Relaxed structures from a DFT study of these cases:
- bulk wurtzite GaN; stress-free
- bulk hcp Ti; stress-free
- a shorted capacitor of wurtzite GaN (0001) between Ti(0001) electrodes; 8 cation planes thick, hcp Ti strained to fit the film, single domain

They can include metastable forms, forms that only their symmetry keeps from distorting, and reference structures, such as a clean host or a free molecule. Many lattices were held, and may come from another functional. Learned potentials proposed many of the starting structures, and made any amorphous part.

A periodic stack of film and electrode (56 Ga, 56 N and 54 Ti atoms), relaxed in r2SCAN+rVV10 with its third lattice vector free:
166
Lattice="-1.5906 8.2652 0 -7.9532 2.7551 0 4.1016 -0.7458 35.0403" pbc="T T T"
Ga -1.962 3.021 0.004
Ga -3.27 5.312 0.007
Ga -4.685 7.729 0.018
Ga -7.772 8.328 0.107
N -1.561 8.274 1.806
N -4.764 2.734 1.915
N -1.6 2.764 1.9
N -6.354 5.506 1.886
N -4.731 8.208 1.903
N -3.166 5.47 1.956
N -7.914 8.272 1.968
Ga -1.561 0.908 2.489
Ga -7.948 6.405 2.548
Ga -1.587 6.448 2.52
Ga -3.179 3.649 2.617
Ga -6.355 3.661 2.551
Ga -4.759 6.388 2.601
Ga -6.294 9.174 2.568
N -1.568 0.903 4.453
N -6.349 3.662 4.491
N -3.169 3.654 4.538
N -7.94 6.413 4.489
N -4.759 6.407 4.525
N -1.574 6.426 4.471
N -6.331 9.171 4.501
Ga -1.57 2.728 5.149
Ga -7.937 8.255 5.132
Ga -4.741 8.254 5.148
Ga -1.579 8.255 5.14
Ga -4.765 2.739 5.164
Ga -6.356 5.496 5.16
Ga -3.153 5.501 5.157
N -4.758 2.739 7.096
N -1.568 2.734 7.088
N -6.345 5.494 7.093
N -3.156 5.496 7.094
N -7.934 8.249 7.075
N -1.572 8.249 7.081
N -4.746 8.253 7.087
Ga -6.347 3.657 7.746
Ga -3.161 3.655 7.742
Ga 0.019 3.66 7.742
Ga -4.751 6.415 7.741
Ga -1.565 6.413 7.745
Ga -6.344 9.165 7.739
Ga -1.566 0.9 7.751
N -1.563 0.901 9.687
N -6.34 3.658 9.681
N -3.161 3.655 9.678
N 0.025 3.658 9.679
N -4.753 6.413 9.677
N -1.562 6.412 9.683
N -6.341 9.166 9.676
Ga -4.753 2.736 10.333
Ga -1.566 2.744 10.33
Ga -6.34 5.491 10.34
Ga -3.161 5.496 10.324
Ga 0.028 5.49 10.341
Ga -4.751 8.249 10.33
Ga -1.56 8.249 10.342
N -4.754 2.732 12.271
N -1.566 2.752 12.263
N -6.337 5.487 12.281
N -3.163 5.497 12.254
N 0.034 5.486 12.282
N -4.749 8.249 12.264
N -1.556 8.25 12.282
Ga -1.569 0.913 12.898
Ga 0.028 3.647 12.942
Ga -3.167 3.663 12.909
Ga -4.746 6.414 12.929
Ga -1.572 6.4 12.91
Ga -6.328 9.166 12.939
Ga -6.326 3.658 12.955
N -1.564 0.929 14.818
N -3.185 3.667 14.833
N -1.57 6.394 14.843
N 0.03 3.647 14.891
N -6.324 3.657 14.917
N -4.744 6.42 14.856
N -6.319 9.167 14.886
Ga -1.583 8.25 15.436
Ga -1.587 2.756 15.53
Ga 0.031 5.493 15.482
Ga -4.733 2.733 15.565
Ga -6.317 5.511 15.621
Ga -3.163 5.486 15.558
Ga -4.718 8.251 15.556
N -1.851 8.064 17.32
N 0.065 5.591 17.413
N -4.547 2.624 17.515
Ga -2.392 2.771 17.85
Ga -3.877 8.105 17.936
Ga -3.516 5.357 18.066
Ga -6.012 5.49 18.103
Ti -1.276 6.604 18.38
Ga -6.313 9.074 18.354
Ga -0.132 4.079 18.654
Ga 0.019 0.983 18.754
Ti -4.635 3.266 19.304
Ti -2.321 1.643 20.25
Ti -2.024 4.624 20.389
Ti -4.102 6.841 20.353
Ti 0.722 2.456 20.53
N -2.181 6.593 20.68
Ti 1.299 5.263 20.845
Ti -0.594 7.66 20.911
N -3.275 3.138 21.123
N -5.87 6.201 21.529
N -4.6 8.541 21.497
Ti -4.665 4.53 21.758
Ti -5.633 10.042 22.503
Ti -2.882 9.003 22.724
Ti -2.362 6.257 22.77
Ti -1.946 3.502 22.886
Ti -5.03 7.241 23.093
Ti 0.847 2.726 23.183
Ti 1.413 0.031 23.344
Ti 0.193 5.456 23.319
Ti -4.455 4.479 23.982
Ti -0.817 2.314 25.347
Ti -1.977 7.781 25.318
Ti -1.492 5.027 25.41
Ti -4.6 8.815 25.362
Ti 0.746 6.966 25.464
Ti -3.401 3.112 25.629
Ti 1.298 4.147 25.562
Ti -4.018 6.157 25.744
Ti 1.673 1.411 25.794
Ti -2.972 9.04 27.738
Ti -5.693 9.926 27.83
Ti -1.921 3.469 27.942
Ti -4.531 4.44 28.017
Ti 0.196 5.338 27.998
Ti -2.453 6.307 27.97
Ti -5.128 7.156 28.035
Ti -0.381 8.13 27.951
Ti 0.722 2.658 28.062
Ti -4.503 8.725 30.137
Ti -3.511 3.162 30.235
Ti 0.647 6.93 30.204
Ti -1.405 5.032 30.29
Ti -1.893 7.796 30.309
Ti 1.875 1.372 30.41
Ti -0.816 2.288 30.412
Ti -4.002 5.968 30.428
Ti 1.304 4.23 30.566
N -2.493 1.914 31.474
N -0.394 3.896 31.632
N 2.388 2.88 31.671
Ti 2.142 7.016 32.468
Ti -1.974 3.338 32.814
Ti -2.481 6.37 32.826
Ti -0.537 8.274 32.752
Ti -3.173 8.954 32.809
Ti 3.393 1.558 32.94
Ti 0.749 2.797 32.942
Ti -0.111 5.501 32.89
Ti 2.812 4.312 33.037
N 0.903 7.646 33.888
N -4.866 8.726 34.097
N -3.956 5.837 34.288
N -2.01 8.19 34.28
Ga -3.581 2.261 34.892
Ga -0.645 2.111 34.991
Ga -2.245 4.725 34.953
